Relaxed structures: I-42d MgGeAs2(110) on Pnma GeS(100)

2 cells of MgGeAs2(110) on 6 of GeS(100), with [1-1-1] along [010]; the film is strained by +3.9% and −1.4% in the plane and −0.8% along its normal. The learned potential PET-MAD placed the film on the substrate, for up to three pairs of terminations. DFT then relaxed up to 6 Å on each side of the interface, with the rest of the substrate held and the rest of the film rigid, and the same atoms of each slab alone.

The interface (44 As, 82 Ge, 22 Mg and 60 S atoms), relaxed in r2SCAN+rVV10:
208
Lattice="-7.2042 0 0 -3.6021 -13.2279 0 0 0 61.44" pbc="T T F"
Ge -8.105 -10.582 6.684
Ge -4.503 -10.582 6.684
Ge -8.105 -6.173 6.684
Ge -4.503 -6.173 6.684
Ge -4.503 -1.763 6.684
Ge -0.901 -1.763 6.684
S -6.301 -8.981 6.995
S -2.699 -8.981 6.995
S -6.301 -4.572 6.995
S -2.699 -4.572 6.995
S -6.301 -0.163 6.995
S -2.699 -0.163 6.995
S -8.101 -11.172 9.026
S -4.499 -11.172 9.026
S -8.101 -6.763 9.026
S -4.499 -6.763 9.026
S -4.499 -2.353 9.026
S -0.897 -2.353 9.026
Ge -9.902 -12.771 9.327
Ge -6.3 -12.771 9.327
Ge -6.3 -8.361 9.327
Ge -2.698 -8.361 9.327
Ge -6.3 -3.952 9.327
Ge -2.698 -3.952 9.327
Ge -8.105 -9.398 12.049
Ge -4.503 -9.398 12.049
Ge -8.105 -4.988 12.049
Ge -4.503 -4.988 12.049
Ge -4.503 -0.579 12.049
Ge -0.9 -0.579 12.049
S -9.906 -10.993 12.344
S -6.304 -10.993 12.344
S -6.304 -6.584 12.344
S -2.702 -6.584 12.344
S -6.304 -2.174 12.344
S -2.702 -2.174 12.344
S -8.105 -13.197 14.414
S -4.503 -13.197 14.414
S -8.105 -8.788 14.414
S -4.503 -8.788 14.414
S -8.105 -4.379 14.414
S -4.503 -4.379 14.414
Ge -9.906 -11.602 14.709
Ge -6.304 -11.602 14.709
Ge -6.304 -7.193 14.709
Ge -2.702 -7.193 14.709
Ge -6.304 -2.784 14.709
Ge -2.702 -2.784 14.709
Ge -8.105 -10.444 17.308
Ge -4.503 -10.444 17.308
Ge -8.105 -6.035 17.308
Ge -4.503 -6.035 17.308
Ge -4.503 -1.626 17.308
Ge -0.9 -1.626 17.308
S -6.304 -8.849 17.604
S -2.702 -8.849 17.604
S -6.304 -4.44 17.604
S -2.702 -4.44 17.604
S -6.304 -0.03 17.604
S -2.702 -0.03 17.604
S -8.105 -11.054 19.673
S -4.503 -11.054 19.673
S -8.105 -6.644 19.673
S -4.503 -6.644 19.673
S -4.503 -2.235 19.673
S -0.9 -2.235 19.673
Ge -9.906 -12.649 19.969
Ge -6.304 -12.649 19.969
Ge -6.304 -8.24 19.969
Ge -2.702 -8.24 19.969
Ge -6.304 -3.83 19.969
Ge -2.702 -3.83 19.969
Ge -8.105 -9.398 22.568
Ge -4.503 -9.398 22.568
Ge -8.105 -4.988 22.568
Ge -4.503 -4.988 22.568
Ge -4.503 -0.579 22.568
Ge -0.9 -0.579 22.568
S -9.906 -10.993 22.863
S -6.304 -10.993 22.863
S -6.304 -6.584 22.863
S -2.702 -6.584 22.863
S -6.304 -2.174 22.863
S -2.702 -2.174 22.863
S -8.105 -13.197 24.933
S -4.503 -13.197 24.933
S -8.105 -8.788 24.933
S -4.503 -8.788 24.933
S -8.105 -4.379 24.933
S -4.503 -4.379 24.933
Ge -9.906 -11.602 25.228
Ge -6.304 -11.602 25.228
Ge -6.304 -7.193 25.228
Ge -2.702 -7.193 25.228
Ge -6.304 -2.784 25.228
Ge -2.702 -2.784 25.228
Ge -4.511 -10.493 27.849
Ge -8.098 -6.003 27.805
Ge -8.108 -10.47 27.929
Ge -0.91 -1.699 27.934
Ge -4.542 -6.029 28.024
Ge -4.546 -1.722 27.979
S -6.284 -4.472 28.124
S -2.735 -0.129 28.094
S -6.291 -8.88 28.204
S -2.727 -8.89 28.219
S -2.733 -4.427 28.243
S -6.328 -0.085 28.352
S -8.112 -6.653 30.126
S -4.555 -11.091 30.199
S -8.092 -11.11 30.297
S -0.924 -2.243 30.291
S -4.511 -2.249 30.356
Ge -6.297 -12.803 30.521
Ge -9.943 -12.55 30.595
Ge -6.404 -8.308 30.568
Ge -2.618 -8.304 30.559
S -4.512 -6.739 30.554
Ge -2.701 -3.84 30.58
Ge -6.328 -3.855 30.759
As -4.363 -9.451 33.185
As -6.364 -2.658 33.242
Mg -4.108 -6.837 33.416
As -8.725 -5.856 33.43
Mg -6.014 -0.056 33.427
As -7.002 -12.405 33.494
Ge -1.2 -3.527 33.937
Ge -6.437 -10.102 33.964
As -8.085 -9.092 35.35
As -2.732 -2.492 35.409
Mg -3.384 -9.983 35.525
Ge -7.854 -6.676 35.545
Mg -5.224 -3.406 35.486
As -3.698 -12.572 35.629
As -5.469 -5.99 35.569
Ge -2.461 -0.067 35.553
As -7.316 -12.573 37.526
As -1.897 -5.965 37.524
Mg -6.973 -9.986 37.602
Ge -4.271 -6.679 37.593
Mg -1.564 -3.39 37.628
Ge -6.079 -0.084 37.605
As -4.45 -9.101 37.723
As -6.251 -2.505 37.71
As -3.558 -12.424 39.602
As -5.359 -5.81 39.602
Ge -3.384 -10.006 39.712
Mg -7.861 -6.692 39.693
Ge -5.185 -3.392 39.712
Mg -2.458 -0.078 39.693
As -8.22 -9.273 39.794
As -2.817 -2.659 39.794
As -4.619 -9.277 41.689
As -6.42 -2.663 41.689
Ge -6.989 -10.005 41.773
Mg -4.259 -6.693 41.793
Ge -1.585 -3.392 41.773
Mg -6.06 -0.079 41.793
As -7.162 -12.424 41.886
As -1.759 -5.81 41.886
As -8.06 -9.117 43.772
As -2.657 -2.503 43.772
Mg -3.359 -9.999 43.864
Ge -7.886 -6.699 43.883
Mg -5.16 -3.385 43.864
Ge -2.483 -0.085 43.883
As -3.717 -12.58 43.965
As -5.518 -5.966 43.965
As -7.321 -12.584 45.86
Ge -4.287 -6.699 45.943
As -1.918 -5.97 45.86
Ge -6.088 -0.085 45.943
Mg -6.961 -9.999 45.964
Mg -1.558 -3.386 45.964
As -4.46 -9.117 46.057
As -6.261 -2.503 46.057
As -3.558 -12.424 47.943
As -5.359 -5.81 47.943
Mg -7.861 -6.692 48.034
Mg -2.458 -0.078 48.034
Ge -3.384 -10.006 48.054
As -8.22 -9.273 48.136
Ge -5.185 -3.392 48.054
As -2.817 -2.659 48.136
Ge -6.982 -10.029 50.097
As -4.612 -9.285 50.058
Mg -4.261 -6.676 50.139
Ge -1.579 -3.415 50.097
As -6.413 -2.671 50.058
Mg -6.061 -0.062 50.139
As -7.143 -12.451 50.232
As -1.74 -5.837 50.232
As -8.073 -9.152 52.082
As -2.669 -2.538 52.082
Ge -7.861 -6.734 52.248
Ge -2.458 -0.12 52.248
Mg -3.388 -9.963 52.322
Mg -5.189 -3.349 52.322
As -3.709 -12.552 52.362
As -5.51 -5.938 52.362
Ge -4.019 -7.124 53.835
Ge -5.82 -0.51 53.835
Mg -6.617 -10.223 53.928
Mg -1.214 -3.609 53.928
As -7.205 -12.818 54.345
As -1.802 -6.204 54.345
As -4.321 -9.237 54.702
As -6.122 -2.623 54.702

The strained slab of I-42d MgGeAs2(110) alone (44 As, 22 Ge and 22 Mg atoms), relaxed in r2SCAN+rVV10:
88
Lattice="-7.2042 0 0 -3.6021 -13.2279 0 0 0 35.84" pbc="T T F"
As -4.483 -9.425 7.095
As -6.283 -2.811 7.095
As -6.936 -12.504 7.461
As -8.737 -5.89 7.461
Ge -6.501 -10.159 7.943
Mg -4.005 -6.959 7.859
Ge -1.097 -3.545 7.943
Mg -5.806 -0.344 7.859
As -8.105 -9.164 9.414
As -2.701 -2.55 9.414
Mg -3.439 -10.027 9.455
Mg -5.239 -3.414 9.455
Ge -7.888 -6.736 9.57
Ge -2.485 -0.123 9.57
As -3.728 -12.596 9.713
As -5.529 -5.983 9.713
As -7.315 -12.608 11.558
As -1.912 -5.994 11.558
Mg -6.977 -10.021 11.662
As -4.443 -9.139 11.733
Ge -4.282 -6.715 11.669
Mg -1.574 -3.407 11.663
As -6.244 -2.525 11.733
Ge -6.083 -0.101 11.669
As -3.569 -12.44 13.646
As -5.37 -5.826 13.646
Mg -7.872 -6.708 13.737
Mg -2.469 -0.094 13.737
Ge -3.395 -10.023 13.756
As -8.231 -9.289 13.838
Ge -5.196 -3.409 13.756
As -2.828 -2.675 13.838
As -4.63 -9.294 15.733
As -6.432 -2.68 15.733
Ge -7 -10.022 15.817
Mg -4.271 -6.709 15.837
Ge -1.597 -3.408 15.817
Mg -6.072 -0.095 15.837
As -7.173 -12.44 15.93
As -1.77 -5.826 15.93
As -8.072 -9.133 17.816
As -2.669 -2.519 17.816
Mg -3.37 -10.015 17.908
Ge -7.898 -6.715 17.927
Mg -5.171 -3.401 17.908
Ge -2.495 -0.102 17.927
As -3.729 -12.596 18.009
As -5.53 -5.982 18.009
As -7.332 -12.601 19.904
As -1.929 -5.987 19.904
Mg -6.972 -10.016 20.008
Ge -4.298 -6.715 19.987
Mg -1.569 -3.402 20.008
Ge -6.099 -0.101 19.987
As -4.472 -9.133 20.101
As -6.273 -2.519 20.101
As -3.569 -12.44 21.987
As -5.37 -5.826 21.987
Ge -3.395 -10.023 22.098
Mg -7.872 -6.708 22.078
Ge -5.196 -3.409 22.098
Mg -2.469 -0.094 22.078
As -8.231 -9.289 22.18
As -2.828 -2.675 22.18
Ge -6.994 -10.045 24.141
As -4.624 -9.302 24.102
Ge -1.591 -3.431 24.141
As -6.425 -2.688 24.102
Mg -4.272 -6.692 24.183
Mg -6.073 -0.079 24.183
As -7.154 -12.467 24.276
As -1.751 -5.854 24.276
As -8.084 -9.168 26.126
As -2.681 -2.554 26.126
Ge -7.873 -6.75 26.292
Ge -2.47 -0.136 26.292
As -3.72 -12.568 26.406
Mg -3.399 -9.979 26.366
As -5.521 -5.954 26.406
Mg -5.2 -3.365 26.366
Ge -4.03 -7.14 27.879
Ge -5.831 -0.526 27.879
Mg -6.628 -10.239 27.972
Mg -1.225 -3.625 27.972
As -7.217 -12.835 28.389
As -1.814 -6.221 28.389
As -4.332 -9.254 28.746
As -6.133 -2.64 28.746
